Relaxed structures from a DFT study of Al on Zr's site paired with one Zr vacancy in Al3Zr (I4/mmm)

They can include metastable forms and reference structures, such as a clean host or a free molecule. Learned potentials proposed many of the starting structures, and made any amorphous part.

A periodic cell (Al151Zr48), relaxed in r2SCAN:
199
Lattice="-10.004 10.004 -8.6122 -10.004 10.004 8.6122 10.004 10.004 -8.6122" pbc="T T T"
Al -1.964 18.045 -15.085
Al -2.011 16 -12.928
Al 2.011 16 -12.928
Al -4.009 17.997 -12.927
Al 0 17.97 -12.937
Al -2.039 20.009 -12.937
Al -4.009 22.02 -12.928
Al -4.014 15.995 -10.776
Al 0 16.001 -10.786
Al -4.008 20.009 -10.786
Zr -2.005 14 -10.655
Zr 2.005 14 -10.655
Zr -6.009 18.003 -10.655
Zr -2 18.008 -10.671
Zr -6.009 22.014 -10.655
Zr -6.035 13.973 -10.645
Al -8.089 10.004 -8.577
Al -4.007 10.004 -8.613
Al 4.007 10.005 -8.613
Al 8.089 10.004 -8.577
Al -10.004 11.919 -8.577
Al -6.033 11.975 -8.609
Al -2.005 12.004 -8.615
Al 2.005 12.004 -8.615
Al 6.033 11.975 -8.609
Al -8.033 13.975 -8.609
Al -4.013 13.997 -8.618
Al 0 14.007 -8.616
Al 4.013 13.997 -8.618
Al -6.012 15.995 -8.618
Al -2.003 16.005 -8.618
Al 2.003 16.005 -8.618
Al -8.004 18.003 -8.615
Al -4.003 18.005 -8.618
Al 0 18.005 -8.618
Al -6.002 20.009 -8.616
Al -2.004 20.008 -8.618
Al -8.004 22.014 -8.615
Al -4.003 22.012 -8.618
Al -6.012 24.021 -8.618
Al -8.033 26.042 -8.609
Al -10.004 28.097 -8.577
Zr -5.978 10.004 -6.552
Zr -2.002 10.004 -6.572
Zr 2.002 10.004 -6.572
Zr 5.978 10.005 -6.552
Zr -10.004 14.03 -6.552
Zr -6.013 13.995 -6.58
Zr -2.002 14.007 -6.578
Zr 2.002 14.007 -6.578
Zr -10.004 18.006 -6.572
Zr -6.002 18.007 -6.578
Zr -1.996 18.012 -6.569
Zr -10.004 22.011 -6.572
Zr -6.002 22.01 -6.578
Zr -10.004 25.987 -6.552
Al -8.04 8.04 -6.473
Al -11.968 11.968 -6.473
Al -8.04 11.968 -6.473
Al -4.003 16.006 -6.453
Al -3.999 7.999 -6.445
Al 0 8.003 -6.448
Al 3.999 7.999 -6.445
Al -10.003 10.004 -6.396
Al -3.999 12.01 -6.445
Al 0 12.006 -6.448
Al 3.999 12.01 -6.445
Al -12.009 16.009 -6.445
Al -7.999 16.009 -6.445
Al 0 16.01 -6.425
Al -12.005 20.008 -6.448
Al -8.003 20.008 -6.448
Al -3.999 20.009 -6.426
Al -12.009 24.008 -6.445
Al -7.999 24.008 -6.445
Al -3.996 5.996 -4.308
Al 0 5.994 -4.31
Al 3.996 5.996 -4.309
Al -5.995 7.993 -4.315
Al -1.999 8 -4.31
Al 1.999 8 -4.31
Al -7.965 10.005 -4.325
Al -4.001 10.004 -4.307
Al 0 10.004 -4.309
Al 4.001 10.005 -4.307
Al -10.004 12.043 -4.325
Al -5.995 12.016 -4.315
Al -1.999 12.009 -4.309
Al 1.999 12.009 -4.309
Al -12.015 14.013 -4.315
Al -7.993 14.013 -4.315
Al -3.996 14.013 -4.308
Al 0 14.015 -4.31
Al 3.996 14.013 -4.308
Al -14.012 16.012 -4.309
Al -10.004 16.007 -4.307
Al -5.996 16.012 -4.308
Al -2.003 16.018 -4.297
Al 2.002 16.018 -4.297
Al -12.008 18.009 -4.31
Al -8 18.009 -4.31
Al -3.991 18.006 -4.297
Al 0 17.992 -4.284
Al -14.014 20.008 -4.31
Al -10.004 20.008 -4.308
Al -5.994 20.008 -4.31
Al -2.017 20.009 -4.284
Al -12.008 22.008 -4.31
Al -8 22.008 -4.31
Al -3.991 22.011 -4.297
Al -14.012 24.004 -4.308
Al -10.004 24.01 -4.307
Al -5.996 24.004 -4.308
Al -5.99 5.99 -2.164
Al -1.999 5.992 -2.172
Al 1.999 5.992 -2.172
Al -10.004 10.004 -2.184
Al -5.996 10.004 -2.173
Al -1.999 10.004 -2.171
Al 1.999 10.004 -2.17
Al -14.018 14.018 -2.164
Al -10.004 14.012 -2.174
Al -5.99 14.018 -2.164
Al -1.999 14.017 -2.171
Al 1.999 14.017 -2.172
Al -14.016 18.009 -2.172
Al -10.004 18.009 -2.171
Al -5.992 18.009 -2.172
Al -14.016 22.007 -2.172
Al -10.004 22.007 -2.171
Al -5.992 22.007 -2.172
Zr 0 4.003 -2.05
Zr -8.004 8.004 -2.059
Zr -12.004 12.005 -2.059
Zr -8.004 12.005 -2.059
Zr 0 16.005 -2.05
Al -1.861 18.148 -2.105
Zr -16.005 20.008 -2.05
Zr -4.003 20.009 -2.05
Zr -3.969 3.969 -2.033
Zr -3.996 7.999 -2.043
Zr 0 7.998 -2.045
Zr -3.995 12.009 -2.043
Zr 0 12.011 -2.045
Zr -16.039 16.04 -2.033
Zr -12.009 16.013 -2.043
Zr -7.999 16.013 -2.043
Zr -3.969 16.04 -2.033
Zr -12.01 20.008 -2.045
Zr -7.998 20.008 -2.045
Al -1.971 3.971 0.003
Al -3.992 5.992 -0.006
Al 0 5.997 -0.001
Al -6.001 8.001 -0.006
Al -2 7.999 -0.003
Al -8.001 10.004 -0.005
Al -4.002 10.004 -0.003
Al 0 10.004 -0.003
Al -10.004 12.008 -0.005
Al -6.001 12.007 -0.006
Al -2 12.01 -0.002
Al -12.007 14.008 -0.006
Al -8.001 14.007 -0.006
Al -3.992 14.017 -0.006
Al 0 14.012 0
Al -14.017 16.016 -0.006
Al -10.004 16.006 -0.003
Al -5.991 16.016 -0.006
Al -1.971 16.038 0.004
Al -16.037 18.038 0.003
Al -12.009 18.009 -0.002
Al -7.999 18.009 -0.002
Al -3.971 18.038 0.003
Al -10.004 20.008 -0.003
Zr -3.991 3.991 2.032
Zr -8.008 8.008 2.044
Zr -4.002 8.003 2.035
Zr -12 12 2.044
Zr -8.008 12 2.044
Zr -4.002 12.006 2.035
Zr -16.017 16.018 2.032
Zr -12.006 16.006 2.035
Zr -8.002 16.006 2.035
Zr -3.991 16.018 2.032
Al -6.001 6.002 2.159
Al -10.004 10.004 2.234
Al -6.005 10.004 2.187
Al -14.007 14.007 2.159
Al -10.004 14.003 2.187
Al -6.001 14.007 2.159
Al -6.013 8.002 4.315
Al -7.987 10.004 4.328
Al -10.004 12.021 4.328
Al -6.013 12.007 4.315
Al -12.007 13.995 4.316
Al -8.001 13.995 4.315
Al -8.143 8.144 6.507
Al -11.865 11.865 6.508
Al -8.143 11.865 6.508

A periodic cell (Al151Zr48), relaxed in r2SCAN:
199
Lattice="-10.004 10.004 -8.6122 -10.004 10.004 8.6122 10.004 10.004 -8.6122" pbc="T T T"
Al -1.954 18.055 -15.083
Al -0.213 20.198 -14.955
Al -2.011 15.999 -12.92
Al 2.006 16.012 -12.924
Al -4.011 17.982 -12.917
Al -0.006 17.987 -12.927
Al -2.065 19.985 -12.889
Al -4 22.009 -12.947
Al -4.012 15.995 -10.765
Al 0.003 15.997 -10.79
Al -4.017 19.998 -10.773
Al 0.002 19.995 -10.803
Al -4.017 24.02 -10.773
Zr -6.018 13.989 -10.654
Zr -2.006 17.996 -10.662
Zr -6.01 22.009 -10.651
Zr -2.004 13.999 -10.646
Zr 2.011 14 -10.646
Zr -6.025 17.984 -10.636
Al -8.114 10.032 -8.553
Al -4.017 10.013 -8.613
Al 0.005 10.006 -8.608
Al 4.03 10.011 -8.606
Al 8.097 10.035 -8.575
Al -10.012 12.005 -8.576
Al -6.05 12.005 -8.595
Al -2.006 12.005 -8.608
Al 2.015 12.005 -8.609
Al 6.084 12.005 -8.576
Al -8.114 13.977 -8.553
Al -4.017 13.997 -8.613
Al 0.005 14.004 -8.608
Al 4.03 13.999 -8.606
Al -10.01 15.924 -8.575
Al -6.042 15.973 -8.6
Al -2.008 15.998 -8.614
Al 2.014 16 -8.616
Al -8.031 17.972 -8.602
Al -4.018 17.991 -8.611
Al 0.002 17.998 -8.623
Al -6.015 19.997 -8.608
Al -2.012 20.003 -8.628
Al -8.006 22.009 -8.611
Al -4.011 22.009 -8.622
Al -6.015 24.02 -8.608
Al -8.031 26.046 -8.602
Al -10.01 28.094 -8.575
Zr -6 10.015 -6.559
Zr -2.006 10.005 -6.57
Zr 2.016 10.008 -6.571
Zr 6.017 9.996 -6.56
Zr -6 13.995 -6.559
Zr -2.006 14.005 -6.57
Zr 2.015 14.001 -6.571
Zr -10.01 18.019 -6.557
Zr -6.022 17.987 -6.57
Zr -2.003 18.005 -6.588
Zr -10.003 22.009 -6.568
Zr -6.004 22.009 -6.573
Zr -2.005 22.009 -6.604
Zr -10.01 25.999 -6.558
Al -8.116 8.121 -6.464
Al -8.116 12.005 -6.479
Al 4.048 12.005 -6.45
Al -8.116 15.888 -6.464
Al -11.959 15.959 -6.47
Al -4.011 8.005 -6.439
Al 0.002 8.006 -6.442
Al 4.014 8.004 -6.446
Al -4.006 12.005 -6.437
Al 0.004 12.005 -6.436
Al -4.011 16.005 -6.438
Al 0.002 16.004 -6.442
Al -12.008 20.008 -6.437
Al -8.001 20.002 -6.435
Al -4.01 20 -6.449
Al -12.008 24.009 -6.437
Al -8.001 24.016 -6.435
Al -10.217 13.816 -6.343
Al -3.998 5.999 -4.303
Al 0.001 6.004 -4.317
Al 3.994 5.992 -4.304
Al -6.002 7.993 -4.308
Al -1.997 8 -4.304
Al 1.999 7.999 -4.307
Al -7.967 10.007 -4.321
Al -4 10.002 -4.295
Al 0.004 10.004 -4.305
Al 4.006 9.999 -4.302
Al -9.995 12.005 -4.26
Al -5.995 12.005 -4.312
Al -1.996 12.005 -4.304
Al 2.008 12.005 -4.306
Al -12.069 14.029 -4.277
Al -7.967 14.003 -4.321
Al -4 14.008 -4.295
Al 0.004 14.006 -4.305
Al 4.006 14.011 -4.302
Al -14.015 16.032 -4.305
Al -10.01 16.026 -4.314
Al -6.002 16.017 -4.308
Al -1.997 16.009 -4.304
Al 1.999 16.011 -4.307
Al -12.015 18.015 -4.308
Al -7.998 18.002 -4.312
Al -3.998 18.011 -4.303
Al 0.001 18.006 -4.317
Al -14.013 20.013 -4.298
Al -10.002 20.006 -4.298
Al -5.999 20.007 -4.3
Al -2.003 20.005 -4.325
Al -12.009 22.009 -4.301
Al -7.995 22.009 -4.297
Al -4.005 22.009 -4.313
Al -14.013 24.004 -4.298
Al -10.002 24.011 -4.298
Al -5.999 24.011 -4.3
Al -5.99 5.994 -2.152
Al -5.99 9.996 -2.178
Al -1.994 10.001 -2.163
Al 2 9.999 -2.166
Al -10.002 14.019 -2.191
Al -5.99 14.013 -2.178
Al -1.994 14.009 -2.163
Al 2 14.01 -2.166
Al -14.016 18.019 -2.153
Al -10.001 18.016 -2.178
Al -5.99 18.016 -2.152
Al -14.013 22.009 -2.159
Al -10.001 22.009 -2.161
Al -5.986 22.009 -2.153
Zr -0.002 4.003 -2.111
Al -1.984 5.987 -2.147
Al 1.985 5.984 -2.148
Zr 0.002 8.002 -2.053
Zr -12.005 12.005 -2.075
Zr -8 12.005 -2.072
Zr 0.002 16.007 -2.053
Al -1.984 18.023 -2.147
Zr -0.002 20.006 -2.111
Zr -3.983 3.989 -2.045
Zr -7.995 7.993 -2.048
Zr -3.98 7.986 -2.026
Zr -3.989 12.005 -2.033
Zr 0.003 12.005 -2.041
Zr -16.029 16.029 -2.024
Zr -12.009 16.018 -2.05
Zr -7.995 16.017 -2.048
Zr -3.98 16.023 -2.026
Zr -16.022 20.024 -2.042
Zr -12.008 20.014 -2.034
Zr -7.992 20.014 -2.034
Zr -3.983 20.02 -2.045
Al -1.907 3.971 0.037
Al -3.975 5.978 0.013
Al -5.99 7.993 -0.003
Al -1.98 7.981 0.007
Al -7.996 9.998 -0.017
Al -3.992 9.998 0.001
Al 0.002 9.998 -0.003
Al -10.005 12.005 -0.022
Al -5.995 12.005 -0.01
Al -1.996 12.005 0.002
Al -12.016 14.011 -0.015
Al -7.996 14.012 -0.017
Al -3.992 14.011 0.001
Al 0.002 14.012 -0.003
Al -14.022 16.022 0.001
Al -10.002 16.016 -0.01
Al -5.99 16.017 -0.003
Al -1.98 16.029 0.006
Al -16.046 18.04 0.012
Al -12.012 18.015 -0.002
Al -7.99 18.014 -0.003
Al -3.975 18.032 0.013
Zr -8.002 8.003 2.025
Zr -3.994 8.002 2.043
Zr -8.004 12.005 2.007
Zr -4.001 12.005 2.041
Zr -16.027 16.027 2.042
Zr -12.007 16.008 2.024
Zr -8.002 16.007 2.025
Zr -3.994 16.008 2.043
Zr -3.987 4.01 2.053
Al -5.99 6.002 2.166
Al -10.005 10.005 2.151
Al -6.001 10.002 2.166
Al -14.014 14.013 2.163
Al -10.005 14.005 2.151
Al -6.001 14.007 2.166
Al -6.01 8.013 4.309
Al -8.005 10.008 4.294
Al -10.003 12.005 4.273
Al -6.007 12.005 4.305
Al -12.007 14.008 4.287
Al -8.005 14.001 4.294
Al -11.982 12.005 6.422
Al -8.019 8.021 6.464
Al -8.035 12.005 6.474

A periodic cell (Al151Zr48), relaxed in r2SCAN:
199
Lattice="-10.004 10.004 -8.6122 -10.004 10.004 8.6122 10.004 10.004 -8.6122" pbc="T T T"
Al -1.877 18.112 -15.081
Al -1.997 16.004 -12.922
Al 2.023 15.999 -12.924
Al -3.987 17.993 -12.916
Al 0.018 17.977 -12.928
Al -1.99 19.987 -12.933
Al -3.983 21.957 -12.918
Al -3.997 15.993 -10.766
Al 0.013 15.994 -10.803
Al -3.994 19.989 -10.806
Zr 2.011 13.993 -10.657
Zr -1.988 17.992 -10.655
Zr -5.999 22.001 -10.665
Zr -6.008 13.985 -10.644
Zr -1.995 13.993 -10.647
Zr -6.005 17.989 -10.643
Al -8.059 10 -8.584
Al 0.013 10.002 -8.607
Al 4.033 10.019 -8.604
Al 8.055 10.008 -8.579
Al -10.008 11.953 -8.579
Al -6.023 11.981 -8.604
Al -1.995 11.997 -8.61
Al 2.035 12.014 -8.601
Al 6.027 12.054 -8.563
Al -8.019 13.974 -8.607
Al -4.003 13.991 -8.604
Al 0.014 13.997 -8.616
Al 4.095 13.989 -8.556
Al -6.003 15.986 -8.605
Al -1.995 15.992 -8.613
Al 2.038 15.974 -8.603
Al -8.002 17.988 -8.608
Al -3.998 17.992 -8.614
Al 0.016 17.988 -8.616
Al -10.003 19.995 -8.607
Al -5.997 19.997 -8.616
Al -1.993 19.996 -8.624
Al -7.999 22.004 -8.617
Al -3.997 22.002 -8.627
Al -9.997 24.01 -8.616
Al -6.002 24.011 -8.621
Al -8.014 26.027 -8.613
Al -10 28.067 -8.584
Zr -6.001 9.994 -6.569
Zr -2 9.995 -6.572
Zr 2.015 9.997 -6.568
Zr 6.014 9.985 -6.558
Zr -9.985 13.994 -6.558
Zr -6.016 13.981 -6.566
Zr -1.987 13.995 -6.57
Zr 1.993 13.995 -6.561
Zr -9.997 17.993 -6.568
Zr -5.996 17.999 -6.571
Zr -1.995 17.998 -6.582
Zr -9.995 22.008 -6.572
Zr -5.995 22.002 -6.585
Zr -9.994 26.009 -6.569
Al -8.103 8.103 -6.472
Al -11.874 11.874 -6.475
Al -8.108 11.881 -6.468
Al 4.051 12.04 -6.458
Al -12.04 15.957 -6.458
Al -4.002 7.994 -6.441
Al 0.008 7.997 -6.436
Al 4.014 7.996 -6.433
Al -4.004 11.997 -6.435
Al 0.007 11.989 -6.436
Al -7.996 15.994 -6.433
Al -4.001 15.99 -6.441
Al 0.009 16.002 -6.442
Al -11.99 20.001 -6.436
Al -7.997 20 -6.436
Al -3.994 20 -6.449
Al -11.997 24.012 -6.435
Al -7.994 24.01 -6.441
Al -3.993 5.997 -4.311
Al 0.003 5.987 -4.3
Al 4.007 5.993 -4.299
Al -5.995 7.981 -4.311
Al -1.998 7.989 -4.301
Al 2.004 7.988 -4.298
Al -7.973 9.986 -4.316
Al -4 9.993 -4.297
Al 0.002 9.991 -4.301
Al 4.004 9.991 -4.304
Al -9.983 11.994 -4.321
Al -6 12 -4.31
Al -1.995 11.995 -4.301
Al 2.004 11.988 -4.309
Al -11.953 13.987 -4.306
Al -7.989 13.991 -4.304
Al -3.994 13.997 -4.301
Al 0.01 13.999 -4.294
Al 3.981 13.995 -4.321
Al -13.995 16.027 -4.321
Al -9.991 16.004 -4.304
Al -5.993 16.001 -4.299
Al -1.994 16.001 -4.304
Al 2.008 16.008 -4.314
Al -11.988 18.003 -4.309
Al -7.988 18.004 -4.299
Al -3.993 18.003 -4.302
Al 0.004 17.996 -4.309
Al -13.999 19.998 -4.295
Al -9.991 20.006 -4.301
Al -5.987 20.005 -4.3
Al -2.001 20.003 -4.311
Al -11.995 22.003 -4.301
Al -7.989 22.006 -4.301
Al -3.993 21.996 -4.316
Al -13.997 24.002 -4.301
Al -9.993 24.008 -4.297
Al -5.998 24.001 -4.311
Al 2.001 5.987 -2.16
Al -9.988 9.988 -2.221
Al -5.99 9.991 -2.191
Al -1.997 9.992 -2.162
Al 2.003 9.99 -2.158
Al -13.999 13.999 -2.178
Al -9.985 13.998 -2.194
Al -5.99 14.001 -2.154
Al -1.992 14.001 -2.16
Al 2.001 14 -2.18
Al -14 18.007 -2.18
Al -9.99 18.005 -2.158
Al -5.987 18.007 -2.16
Al -1.984 18.015 -2.154
Al -14.001 22 -2.16
Al -9.992 22.005 -2.162
Zr -3.982 3.982 -2.081
Zr 0.008 3.995 -2.059
Al -5.976 5.976 -2.14
Al -2.006 5.978 -2.144
Zr -11.993 11.992 -2.064
Zr -16.01 16.01 -2.051
Zr -11.997 16.003 -2.053
Zr -3.995 20 -2.059
Al -5.978 22.014 -2.144
Zr -7.979 7.978 -2.034
Zr -3.99 7.993 -2.045
Zr -0.007 7.981 -2.027
Zr -7.988 11.992 -2.043
Zr -3.989 11.999 -2.034
Zr 0.002 11.992 -2.034
Zr -7.985 16.008 -2.031
Zr -3.981 16.012 -2.032
Zr 0.002 16 -2.047
Zr -16 20.006 -2.047
Zr -11.992 20.006 -2.034
Zr -7.981 20.015 -2.027
Al -2.05 3.977 0.049
Al -0.015 5.971 0.008
Al -5.97 7.965 0.009
Al -2.01 7.969 0.011
Al -7.984 9.988 -0.004
Al -3.993 9.99 -0.003
Al -9.992 11.996 -0.012
Al -5.988 11.999 -0.001
Al -1.993 11.999 0.002
Al -11.998 14.001 -0.015
Al -7.988 14.002 -0.001
Al -3.987 14.008 0.008
Al -14.007 16.006 -0.009
Al -9.993 16.001 -0.004
Al -5.982 16.007 0.007
Al -1.977 16.027 0.008
Al -16.024 18.017 -0.001
Al -12 18.003 -0.005
Al -7.984 18.006 0.004
Al -3.97 18.023 0.006
Al -14.006 20.001 -0.004
Al -3.985 5.909 0.056
Zr -7.989 7.988 2.032
Zr -11.998 11.998 2.017
Zr -7.994 11.999 2.03
Zr -3.991 11.992 2.043
Zr -16.012 16.012 2.029
Zr -11.998 15.999 2.027
Zr -7.995 16 2.042
Zr -3.977 16.02 2.046
Al -5.921 5.921 2.149
Zr -3.991 8.011 2.051
Al -9.992 9.992 2.165
Al -5.998 9.995 2.17
Al -14.004 14.004 2.157
Al -9.996 13.998 2.163
Al -5.986 14.005 2.172
Al -3.878 3.877 2.273
Al -6.004 7.996 4.298
Al -7.992 10 4.303
Al -9.999 12.005 4.301
Al -5.997 11.998 4.309
Al -11.992 13.997 4.296
Al -7.999 13.997 4.31
Al -8.011 8.011 6.46
Al -11.998 11.998 6.468
Al -8.011 11.988 6.458
Zr -10.008 10.008 6.552

A periodic cell (Al151Zr48), relaxed in r2SCAN:
199
Lattice="-10.004 10.004 -8.6122 -10.004 10.004 8.6122 10.004 10.004 -8.6122" pbc="T T T"
Al -1.885 18.094 -15.072
Al -1.998 16.006 -12.931
Al 2.021 15.998 -12.927
Al -3.994 17.989 -12.917
Al 0.021 17.977 -12.93
Al -1.993 19.974 -12.928
Al -4.03 22.01 -12.909
Al -4.002 15.995 -10.77
Al 0.015 15.996 -10.81
Al -3.954 20.04 -10.786
Zr -1.991 17.982 -10.67
Zr -6.017 22.006 -10.656
Zr -6.007 13.985 -10.642
Zr -1.996 13.998 -10.647
Zr 2.014 13.992 -10.645
Zr -5.997 17.998 -10.648
Al -1.996 20.077 -8.677
Al -3.921 22.006 -8.668
Al -8.049 9.992 -8.575
Al 8.073 9.991 -8.564
Al -9.991 11.935 -8.564
Al -6.016 11.98 -8.602
Al -1.997 11.995 -8.611
Al 2.012 11.995 -8.609
Al 6.033 11.98 -8.588
Al -8.009 13.975 -8.597
Al -4.001 13.993 -8.606
Al 0.007 13.999 -8.611
Al 4.017 13.993 -8.599
Al -9.994 15.993 -8.607
Al -5.994 15.995 -8.607
Al -1.997 16.002 -8.611
Al 2.006 16 -8.617
Al -7.991 18.002 -8.612
Al -3.979 18.017 -8.625
Al -0.009 18.019 -8.633
Al -9.993 20.002 -8.609
Al -5.974 20.018 -8.622
Al -7.991 22.006 -8.606
Al -9.993 24.007 -8.614
Al -5.983 23.996 -8.616
Al -8.007 26.018 -8.604
Al -9.992 28.058 -8.575
Zr -5.99 9.991 -6.569
Zr -1.998 9.995 -6.569
Zr 2.009 9.991 -6.573
Zr -6.003 13.987 -6.57
Zr -1.993 13.997 -6.57
Zr 2.003 14.001 -6.573
Zr -9.991 18 -6.573
Zr -5.982 18.014 -6.581
Zr -1.994 17.998 -6.573
Zr -9.994 22.007 -6.569
Zr -5.995 22.001 -6.561
Zr -9.991 25.999 -6.569
Al -8.097 8.097 -6.475
Zr 6.017 9.995 -6.547
Al -8.089 11.89 -6.46
Zr -9.995 13.992 -6.547
Al -3.98 20.014 -6.462
Al -3.998 7.99 -6.441
Al 0.004 7.992 -6.443
Al 4.012 7.989 -6.444
Al -11.883 11.884 -6.437
Al -3.999 11.997 -6.438
Al 0.007 11.996 -6.442
Al 4.01 11.998 -6.429
Al -11.998 15.998 -6.429
Al -7.989 15.996 -6.444
Al -3.997 15.996 -6.446
Al 0.004 16.002 -6.448
Al -11.996 20.002 -6.442
Al -7.992 20.005 -6.443
Al -11.997 24.008 -6.438
Al -7.99 24.006 -6.441
Al -3.988 5.99 -4.302
Al 0.004 5.987 -4.301
Al 4.005 5.989 -4.303
Al -5.994 7.984 -4.315
Al -1.992 7.991 -4.304
Al 2.004 7.989 -4.305
Al -7.972 9.984 -4.317
Al -3.996 9.993 -4.3
Al 0.007 9.993 -4.305
Al 4.011 9.987 -4.293
Al -9.97 11.997 -4.316
Al -6.001 12.003 -4.319
Al -1.992 11.998 -4.302
Al 2.01 11.998 -4.309
Al -12.005 14.035 -4.296
Al -7.985 13.999 -4.305
Al -3.991 14.001 -4.301
Al 0.006 14.003 -4.302
Al 4.005 14.01 -4.294
Al -14.009 16.004 -4.294
Al -9.986 15.998 -4.293
Al -5.989 16.003 -4.304
Al -1.992 16.002 -4.307
Al 2.002 16.005 -4.308
Al -11.998 17.998 -4.309
Al -7.988 18.004 -4.305
Al -3.988 18.005 -4.306
Al 0.004 18 -4.312
Al -14.002 20.003 -4.302
Al -9.993 20.002 -4.305
Al -5.987 20.005 -4.301
Al -1.996 19.998 -4.302
Al -11.998 22 -4.302
Al -7.99 22.001 -4.304
Al -3.995 22 -4.295
Al -14 24 -4.301
Al -9.992 24.004 -4.3
Al -5.989 23.997 -4.302
Al -12.012 12.013 -2.294
Al -5.991 5.992 -2.161
Al -1.99 5.99 -2.159
Al 2.008 5.991 -2.166
Al -10.035 10.035 -2.215
Al -5.992 9.99 -2.198
Al -1.992 9.996 -2.167
Al 2.008 9.991 -2.168
Al -10.036 13.959 -2.174
Al -5.99 14.006 -2.158
Al -1.99 14.001 -2.164
Al 2.005 14.007 -2.164
Al -14.006 18.003 -2.164
Al -9.99 18 -2.168
Al -5.991 18.001 -2.165
Al -1.98 18.011 -2.152
Al -14 21.999 -2.164
Al -9.996 22 -2.167
Al -5.99 21.998 -2.159
Zr -7.977 11.996 -2.058
Al -13.974 13.975 -2.134
Zr -3.979 3.98 -2.017
Zr 0.007 3.993 -2.033
Zr -7.997 7.997 -2.05
Zr -3.987 7.991 -2.033
Zr 0.008 7.993 -2.036
Zr -3.994 12 -2.035
Zr 0.014 11.997 -2.039
Zr -16.012 16.012 -2.032
Zr -12.001 16.021 -2.044
Zr -7.993 16.002 -2.036
Zr -3.98 16.012 -2.03
Zr 0.008 15.998 -2.048
Zr -15.997 20.001 -2.048
Zr -11.996 19.995 -2.039
Zr -7.993 20 -2.036
Zr -3.993 20.002 -2.033
Al -10.073 12.001 -0.065
Al -12.001 13.926 -0.056
Al -1.976 3.972 0.025
Al -3.988 5.988 0.013
Al -5.995 7.998 -0.004
Al -1.991 7.993 0.003
Al -8.014 10.014 -0.02
Al -3.994 9.998 0.001
Al -5.997 12.002 0.001
Al -1.991 12.002 0.001
Al -8.013 13.984 -0.013
Al -3.988 14.005 0.006
Al -13.991 15.987 -0.003
Al -10.013 15.979 -0.01
Al -5.99 15.999 0.005
Al -1.975 16.02 0.01
Al -16.014 18.011 0.008
Al -12.002 17.996 0.006
Al -7.997 17.996 0
Al -3.97 18.013 0.015
Al -14.002 19.998 -0.002
Al -9.997 19.998 0.003
Al -5.988 19.999 0.006
Zr -8.008 8.009 2.019
Zr -3.996 8.002 2.039
Zr -7.994 11.998 2.04
Zr -3.993 11.998 2.042
Zr -15.999 16 2.035
Zr -8.009 15.986 2.031
Zr -3.982 16.008 2.042
Zr -3.978 3.978 2.063
Al -10.01 10.01 2.143
Zr -11.997 11.998 2.076
Al -13.99 13.991 2.149
Zr -11.997 16 2.051
Al -5.993 5.993 2.164
Al -5.998 10 2.165
Al -10.009 13.984 2.151
Al -5.991 14.001 2.166
Al -6 8.003 4.304
Al -7.995 10 4.301
Al -9.993 12.001 4.311
Al -5.998 11.997 4.305
Al -11.995 13.999 4.317
Al -8.001 13.992 4.306
Al -8.006 8.007 6.458
Al -11.984 11.985 6.469
Al -8.007 11.985 6.46
Zr -9.996 9.997 6.56
